Relaxed structures: R-3 SbI3(0001) on Fd-3m Si(111)

1 cell of SbI3(0001) on 4 of Si(111), with [11-20] along [10-1]; the film is strained by +3.4% and +3.4% in the plane and −2.2% along its normal. The learned potential PET-MAD placed the film on the substrate, for up to three pairs of terminations. DFT then relaxed up to 6 Å on each side of the interface, with the rest of the substrate held and the rest of the film rigid, and the same atoms of each slab alone.

The interface (4 H, 18 I, 6 Sb and 64 Si atoms), relaxed in r2SCAN+rVV10:
92
Lattice="7.6806 0 0 -3.8403 6.6516 0 0 0 57.6" pbc="T T F"
H 0.012 0.006 7.031
H 3.852 0.006 7.031
H -1.909 3.332 7.031
H 1.932 3.332 7.031
Si 0.009 0.004 8.525
Si 3.849 0.004 8.525
Si -1.912 3.33 8.525
Si 1.929 3.33 8.525
Si 1.928 1.111 9.281
Si 5.768 1.111 9.281
Si 0.008 4.437 9.281
Si 3.848 4.437 9.281
Si 1.929 1.112 11.63
Si 5.77 1.112 11.63
Si 0.009 4.438 11.63
Si 3.85 4.438 11.63
Si 0.01 2.22 12.41
Si 3.85 2.22 12.41
Si -1.911 5.546 12.41
Si 1.93 5.546 12.41
Si 0 2.217 14.757
Si 3.84 2.217 14.757
Si -1.92 5.543 14.757
Si 1.92 5.543 14.757
Si 0 0 15.54
Si 3.84 0 15.54
Si -1.92 3.326 15.54
Si 1.92 3.326 15.54
Si 0 0 17.892
Si 3.84 0 17.892
Si -1.92 3.326 17.892
Si 1.92 3.326 17.892
Si 1.92 1.109 18.676
Si 5.76 1.109 18.676
Si 0 4.434 18.676
Si 3.84 4.434 18.676
Si 1.92 1.109 21.028
Si 5.76 1.109 21.028
Si 0 4.434 21.028
Si 3.84 4.434 21.028
Si 0 2.217 21.811
Si 3.84 2.217 21.811
Si -1.92 5.543 21.811
Si 1.92 5.543 21.811
Si 0 2.217 24.163
Si 3.84 2.217 24.163
Si -1.92 5.543 24.163
Si 1.92 5.543 24.163
Si 0 0 24.947
Si 3.84 0 24.947
Si -1.92 3.326 24.947
Si 1.92 3.326 24.947
Si 7.667 0.01 27.291
Si 1.933 3.332 27.3
Si 5.752 3.328 27.318
Si 0 6.632 27.292
Si 1.923 1.103 28.054
Si 5.742 1.101 28.092
Si 0.009 4.418 28.096
Si 3.839 4.463 28.108
Si 1.934 1.099 30.408
Si 5.737 0.993 30.451
Si 0.107 4.471 30.456
Si 3.744 4.527 30.473
Si -0.026 2.2 31.063
Si 3.854 2.269 31.071
Si -1.885 5.51 31.119
Si 1.894 5.547 31.588
I -0.219 1.856 33.561
I 3.739 2.447 33.568
I -1.682 5.511 33.651
Sb 1.211 5.963 34.776
Sb 1.45 3.271 35.814
I 3.325 5.298 36.865
I 3.429 0.305 36.969
I -0.858 2.949 37.28
I 0.893 0.686 40.394
I 4.642 3.026 40.402
I 0.737 5.109 40.397
Sb -1.748 5.159 42.076
Sb 2.089 2.94 42.162
I 3.292 0.759 43.846
I -0.401 2.992 43.844
I 3.377 5.072 43.842
I 0.736 0.66 47.131
I 4.746 2.905 47.135
I 0.798 5.253 47.135
Sb 5.936 0.723 48.824
Sb -1.745 5.162 48.89
I 3.396 0.623 50.58
I -0.57 2.972 50.581
I 3.452 5.234 50.581

The strained slab of R-3 SbI3(0001) alone (18 I and 6 Sb atoms), relaxed in r2SCAN+rVV10:
24
Lattice="7.6806 0 0 -3.8403 6.6516 0 0 0 30.24" pbc="T T F"
I 0.812 0.827 6.666
I 4.597 2.856 6.658
I 0.942 5.124 6.662
Sb 5.962 0.719 8.416
Sb 2.12 2.941 8.36
I 3.472 0.787 10.109
I -0.426 2.84 10.111
I 3.306 5.193 10.114
I 0.911 0.684 13.395
I 4.66 3.024 13.402
I 0.755 5.106 13.398
Sb -1.73 5.157 15.077
Sb 2.107 2.937 15.163
I 3.309 0.757 16.847
I -0.383 2.99 16.845
I 3.395 5.069 16.843
I 0.754 0.658 20.132
I 4.764 2.903 20.136
I 0.815 5.25 20.136
Sb 5.954 0.721 21.825
Sb -1.727 5.16 21.891
I 3.414 0.62 23.581
I -0.552 2.97 23.582
I 3.47 5.232 23.582
